Relaxed structures: Pm-3m Ni3Ge(110) on Cmc21 Ge2ON2(110)

3 cells of Ni3Ge(110) on 2 of Ge2ON2(110), with [1-10] along [001]; the film is strained by +3.5% and +2.5% in the plane and −1.8% along its normal. The learned potential PET-MAD placed the film on the substrate, for up to three pairs of terminations. DFT then relaxed up to 6 Å on each side of the interface, with the rest of the substrate held and the rest of the film rigid, and the same atoms of each slab alone.

The interface (47 Ge, 32 N, 45 Ni and 16 O atoms), relaxed in r2SCAN+rVV10:
140
Lattice="5.1091 0 0 0 10.9336 0 0 0 44.8" pbc="T T F"
N 0.735 2.428 7.273
N 0.735 7.895 7.273
Ge 2.362 2.766 7.699
O 3.079 4.341 7.709
Ge 2.362 8.233 7.699
O 3.079 9.808 7.709
N 3.353 1.556 8.547
N 3.353 7.023 8.547
Ge 0.048 1.735 8.778
Ge 0.048 7.202 8.778
Ge 2.573 5.447 9.024
Ge 2.573 10.914 9.024
N 0.78 0.107 9.28
N 0.78 5.574 9.28
O 0.376 2.779 10.194
O 0.376 8.246 10.194
Ge 0.019 4.463 10.531
Ge 0.019 9.93 10.531
N 3.333 4.806 10.55
N 3.333 10.273 10.55
N 0.777 4.809 12.16
Ge 2.571 5.132 12.186
N 0.777 10.276 12.16
Ge 2.571 10.599 12.186
O 3.016 1.32 12.592
O 3.016 6.787 12.592
N 3.332 4.025 13.43
N 3.332 9.491 13.43
Ge 0.016 4.192 13.707
Ge 0.016 9.659 13.707
Ge 2.571 2.423 13.89
Ge 2.571 7.89 13.89
N 0.777 2.591 14.167
N 0.777 8.058 14.167
O 0.462 5.295 15.006
O 0.462 10.762 15.006
Ge 0.016 1.484 15.411
N 3.332 1.806 15.437
Ge 0.016 6.951 15.411
N 3.332 7.273 15.437
N 0.777 1.789 17.049
N 0.777 7.256 17.049
Ge 2.571 2.111 17.075
Ge 2.571 7.578 17.075
O 3.016 3.766 17.481
O 3.016 9.233 17.481
N 3.332 1.004 18.319
N 3.332 6.471 18.319
Ge 0.016 1.171 18.596
Ge 0.016 6.638 18.596
Ge 2.571 4.87 18.779
Ge 2.571 10.336 18.779
N 0.777 5.037 19.056
N 0.777 10.504 19.056
O 0.462 2.275 19.895
O 0.462 7.742 19.895
Ge 0.016 3.93 20.3
N 3.337 4.266 20.328
Ge 0.016 9.397 20.3
N 3.325 9.684 20.311
N 0.787 4.257 21.938
N 0.761 9.74 21.933
Ge 2.563 10.063 21.932
Ge 2.58 4.584 21.964
O 2.935 0.825 22.161
O 2.994 6.246 22.36
N 3.351 3.488 23.216
N 3.296 8.959 23.204
Ge 5.098 9.07 23.432
Ge 0.042 3.623 23.487
Ge 2.61 1.842 23.575
Ge 2.524 7.335 23.656
N 0.709 7.447 23.841
N 0.81 2 23.857
O 0.427 4.825 24.765
O 0.493 10.029 24.865
N 3.4 1.032 24.963
Ge 0.097 0.885 25.165
Ge 5.079 6.638 25.338
N 3.242 6.848 25.267
Ni 3.096 5.387 26.646
Ni 3.171 8.302 26.63
Ni 0.549 8.824 26.603
Ni 3.301 1.402 26.74
Ni 0.563 4.859 26.707
Ni 0.932 1.342 27.192
Ge 2.076 3.353 27.74
Ge 2.064 10.304 27.771
Ni 4.671 6.851 27.865
Ni 4.449 10.485 27.942
Ni 4.45 3.188 27.964
Ge 1.892 6.864 27.979
Ni 2.894 1.377 29.047
Ni 0.693 4.984 29.085
Ni 3.239 5.076 29.078
Ni 3.249 8.617 29.088
Ni 0.695 8.693 29.064
Ni 0.319 1.381 29.375
Ni 1.9 3.212 30.315
Ge 4.493 6.843 30.327
Ni 1.889 10.474 30.317
Ge 4.431 3.264 30.359
Ni 1.92 6.844 30.352
Ge 4.429 10.428 30.352
Ni 3.287 1.377 31.491
Ni 0.634 5.032 31.546
Ni 3.192 5.027 31.548
Ni 0.627 8.656 31.538
Ni 3.186 8.663 31.553
Ni 0.756 1.378 31.656
Ge 1.932 3.2 32.77
Ni 4.486 3.2 32.77
Ge 1.932 6.845 32.77
Ni 4.486 6.845 32.77
Ge 1.932 10.489 32.77
Ni 4.486 10.489 32.77
Ni 0.653 1.379 34.002
Ni 3.21 1.378 34.004
Ni 0.653 5.024 34.002
Ni 3.21 5.023 34.004
Ni 0.653 8.668 34.002
Ni 3.21 8.667 34.004
Ni 1.931 3.202 35.167
Ge 4.487 3.2 35.172
Ni 1.931 6.846 35.167
Ge 4.487 6.845 35.172
Ni 1.931 10.491 35.167
Ge 4.487 10.489 35.172
Ni 0.677 1.38 36.49
Ni 3.18 1.38 36.492
Ni 0.677 5.025 36.49
Ni 3.18 5.025 36.492
Ni 0.677 8.669 36.49
Ni 3.18 8.669 36.492
Ge 1.927 3.203 37.541
Ni 4.483 3.202 37.487
Ge 1.927 6.847 37.541
Ni 4.483 6.847 37.487
Ge 1.927 10.492 37.541
Ni 4.483 10.491 37.487

The strained slab of Pm-3m Ni3Ge(110) alone (15 Ge and 45 Ni atoms), relaxed in r2SCAN+rVV10:
60
Lattice="5.1091 0 0 0 10.9336 0 0 0 24" pbc="T T F"
Ni 0.639 1.386 6.652
Ni 3.227 1.386 6.653
Ni 0.639 5.031 6.652
Ni 3.227 5.031 6.653
Ni 0.639 8.675 6.652
Ni 3.227 8.675 6.653
Ge 1.933 3.209 7.586
Ge 1.933 6.853 7.586
Ge 1.933 10.498 7.586
Ni 4.488 3.208 7.74
Ni 4.488 6.853 7.74
Ni 4.488 10.498 7.74
Ni 0.657 1.386 8.966
Ni 3.212 1.386 8.967
Ni 0.657 5.03 8.966
Ni 3.212 5.03 8.967
Ni 0.657 8.675 8.966
Ni 3.212 8.675 8.967
Ni 1.934 3.208 10.113
Ni 1.934 6.853 10.113
Ni 1.934 10.497 10.113
Ge 4.489 3.208 10.152
Ge 4.489 6.853 10.152
Ge 4.489 10.497 10.152
Ni 0.658 1.386 11.371
Ni 3.209 1.386 11.372
Ni 0.658 5.03 11.371
Ni 3.209 5.03 11.372
Ni 0.658 8.675 11.371
Ni 3.209 8.675 11.372
Ge 1.934 3.208 12.573
Ni 4.489 3.208 12.573
Ge 1.934 6.852 12.573
Ni 4.489 6.852 12.573
Ge 1.934 10.497 12.573
Ni 4.489 10.497 12.573
Ni 0.655 1.386 13.805
Ni 3.213 1.385 13.808
Ni 0.655 5.031 13.805
Ni 3.213 5.03 13.808
Ni 0.655 8.675 13.805
Ni 3.213 8.674 13.808
Ni 1.933 3.209 14.97
Ge 4.489 3.207 14.975
Ni 1.933 6.854 14.97
Ge 4.489 6.852 14.975
Ni 1.933 10.498 14.97
Ge 4.489 10.496 14.975
Ni 0.68 1.387 16.293
Ni 3.183 1.387 16.295
Ni 0.68 5.032 16.293
Ni 3.183 5.032 16.295
Ni 0.68 8.677 16.293
Ni 3.183 8.676 16.295
Ge 1.93 3.21 17.344
Ni 4.486 3.209 17.29
Ge 1.93 6.854 17.344
Ni 4.486 6.854 17.29
Ge 1.93 10.499 17.344
Ni 4.486 10.498 17.29

The interface (47 Ge, 32 N, 45 Ni and 16 O atoms), relaxed in r2SCAN+rVV10:
140
Lattice="5.1091 0 0 0 10.9336 0 0 0 44.8" pbc="T T F"
N 0.735 2.428 7.157
N 0.735 7.895 7.157
Ge 2.362 2.766 7.584
O 3.079 4.341 7.594
Ge 2.362 8.233 7.584
O 3.079 9.808 7.594
N 3.353 1.556 8.431
N 3.353 7.023 8.431
Ge 0.048 1.735 8.662
Ge 0.048 7.202 8.662
Ge 2.573 5.447 8.908
Ge 2.573 10.914 8.908
N 0.78 0.107 9.165
N 0.78 5.574 9.165
O 0.376 2.779 10.078
O 0.376 8.246 10.078
Ge 0.019 4.463 10.415
N 3.333 4.806 10.435
Ge 0.019 9.93 10.415
N 3.333 10.273 10.435
N 0.777 4.809 12.044
N 0.777 10.276 12.044
Ge 2.571 5.132 12.07
Ge 2.571 10.599 12.07
O 3.016 1.32 12.476
O 3.016 6.787 12.476
N 3.332 4.025 13.315
N 3.332 9.491 13.315
Ge 0.016 4.192 13.591
Ge 0.016 9.659 13.591
Ge 2.571 2.423 13.775
Ge 2.571 7.89 13.775
N 0.777 2.591 14.051
N 0.777 8.058 14.051
O 0.462 5.295 14.89
O 0.462 10.762 14.89
Ge 0.016 1.484 15.296
N 3.332 1.806 15.322
Ge 0.016 6.951 15.296
N 3.332 7.273 15.322
N 0.777 1.789 16.933
N 0.777 7.256 16.933
Ge 2.571 2.111 16.959
Ge 2.571 7.578 16.959
O 3.016 3.766 17.365
O 3.016 9.233 17.365
N 3.332 1.004 18.204
N 3.332 6.471 18.204
Ge 0.016 1.171 18.48
Ge 0.016 6.638 18.48
Ge 2.571 4.87 18.664
Ge 2.571 10.336 18.664
N 0.777 5.037 18.94
N 0.777 10.504 18.94
O 0.462 2.275 19.779
O 0.462 7.742 19.779
Ge 0.016 3.93 20.185
N 3.33 4.262 20.227
Ge 0.016 9.397 20.185
N 3.338 9.727 20.202
N 0.772 4.265 21.843
N 0.79 9.69 21.788
Ge 2.567 10.071 21.824
Ge 2.574 4.57 21.872
O 2.909 0.833 22.145
O 3.037 6.209 22.301
N 3.336 8.968 23.06
N 3.322 3.47 23.154
Ge 0.025 9.072 23.319
Ge 0.008 3.67 23.398
Ge 2.568 7.369 23.543
Ge 2.557 1.833 23.553
N 0.758 7.45 23.774
N 0.775 2.084 23.852
O 0.615 10.232 24.497
O 0.38 4.765 24.791
Ge 0.051 0.9 25.046
N 3.335 1.05 25.004
N 3.344 6.921 25.129
Ge 0.045 6.513 25.23
Ge 2.869 0.561 26.773
Ni 0.428 4.125 26.798
Ge 2.955 7.75 26.803
Ge 3.008 4.121 27.006
Ni 0.538 7.808 27.031
Ni 0.542 0.474 27.157
Ni 4.263 2.304 28.027
Ni 1.742 2.375 28.039
Ni 1.752 5.933 28.023
Ni 4.276 5.98 28.015
Ni 1.801 9.583 28.032
Ni 4.222 9.612 27.993
Ge 0.425 4.144 29.214
Ni 2.968 0.517 29.257
Ge 0.419 7.836 29.349
Ni 3 7.764 29.281
Ge 0.391 0.465 29.446
Ni 3.007 4.158 29.356
Ni 1.698 2.336 30.498
Ni 4.254 2.328 30.508
Ni 1.697 5.97 30.494
Ni 4.279 5.97 30.503
Ni 1.721 9.607 30.505
Ni 4.227 9.61 30.51
Ge 2.975 0.515 31.718
Ni 0.426 4.148 31.699
Ni 0.426 7.798 31.739
Ge 2.978 7.767 31.724
Ni 0.427 0.502 31.768
Ge 2.978 4.16 31.764
Ni 1.703 2.326 32.945
Ni 4.257 2.326 32.945
Ni 1.703 5.971 32.945
Ni 4.257 5.971 32.945
Ni 1.703 9.616 32.945
Ni 4.257 9.616 32.945
Ge 0.426 0.504 34.158
Ni 2.98 0.504 34.192
Ge 0.426 4.149 34.158
Ni 2.98 4.149 34.192
Ge 0.426 7.793 34.158
Ni 2.98 7.793 34.192
Ni 1.705 2.327 35.34
Ni 4.252 2.328 35.341
Ni 1.705 5.972 35.34
Ni 4.252 5.972 35.341
Ni 1.705 9.616 35.34
Ni 4.252 9.617 35.341
Ni 0.426 0.505 36.571
Ni 0.426 4.149 36.571
Ni 0.426 7.794 36.571
Ge 2.983 0.506 36.72
Ge 2.983 4.15 36.72
Ge 2.983 7.795 36.72
Ni 1.694 2.329 37.658
Ni 4.274 2.327 37.66
Ni 1.694 5.974 37.658
Ni 4.274 5.972 37.66
Ni 1.694 9.618 37.658
Ni 4.274 9.616 37.66

The strained slab of Pm-3m Ni3Ge(110) alone (15 Ge and 45 Ni atoms), relaxed in r2SCAN+rVV10:
60
Lattice="5.1091 0 0 0 10.9336 0 0 0 24" pbc="T T F"
Ni 0.407 0.514 6.68
Ge 2.961 0.514 6.652
Ni 0.407 4.159 6.68
Ge 2.961 4.159 6.652
Ni 0.407 7.803 6.68
Ge 2.961 7.803 6.652
Ni 1.705 2.336 7.703
Ni 4.218 2.336 7.703
Ni 1.705 5.981 7.703
Ni 4.218 5.981 7.703
Ni 1.705 9.625 7.703
Ni 4.218 9.625 7.703
Ge 0.408 0.514 8.995
Ni 2.962 0.514 9.025
Ge 0.408 4.158 8.995
Ni 2.962 4.158 9.025
Ge 0.408 7.803 8.995
Ni 2.962 7.803 9.025
Ni 1.681 2.336 10.186
Ni 4.244 2.336 10.186
Ni 1.681 5.981 10.186
Ni 4.244 5.981 10.186
Ni 1.681 9.625 10.186
Ni 4.244 9.625 10.186
Ni 0.408 0.514 11.413
Ge 2.963 0.514 11.441
Ni 0.408 4.158 11.413
Ge 2.963 4.158 11.441
Ni 0.408 7.803 11.413
Ge 2.963 7.803 11.441
Ni 1.685 2.336 12.628
Ni 4.239 2.336 12.628
Ni 1.685 5.98 12.628
Ni 4.239 5.98 12.628
Ni 1.685 9.625 12.628
Ni 4.239 9.625 12.628
Ge 0.408 0.513 13.841
Ge 0.408 4.158 13.841
Ge 0.408 7.802 13.841
Ni 2.963 0.514 13.875
Ni 2.963 4.158 13.875
Ni 2.963 7.803 13.875
Ni 1.688 2.337 15.023
Ni 4.234 2.337 15.024
Ni 1.688 5.981 15.023
Ni 4.234 5.982 15.024
Ni 1.688 9.626 15.023
Ni 4.234 9.626 15.024
Ni 0.408 0.514 16.254
Ni 0.408 4.159 16.254
Ni 0.408 7.803 16.254
Ge 2.966 0.515 16.404
Ge 2.966 4.16 16.404
Ge 2.966 7.804 16.404
Ni 1.676 2.338 17.341
Ni 4.256 2.336 17.343
Ni 1.676 5.983 17.341
Ni 4.256 5.981 17.343
Ni 1.676 9.627 17.341
Ni 4.256 9.626 17.343
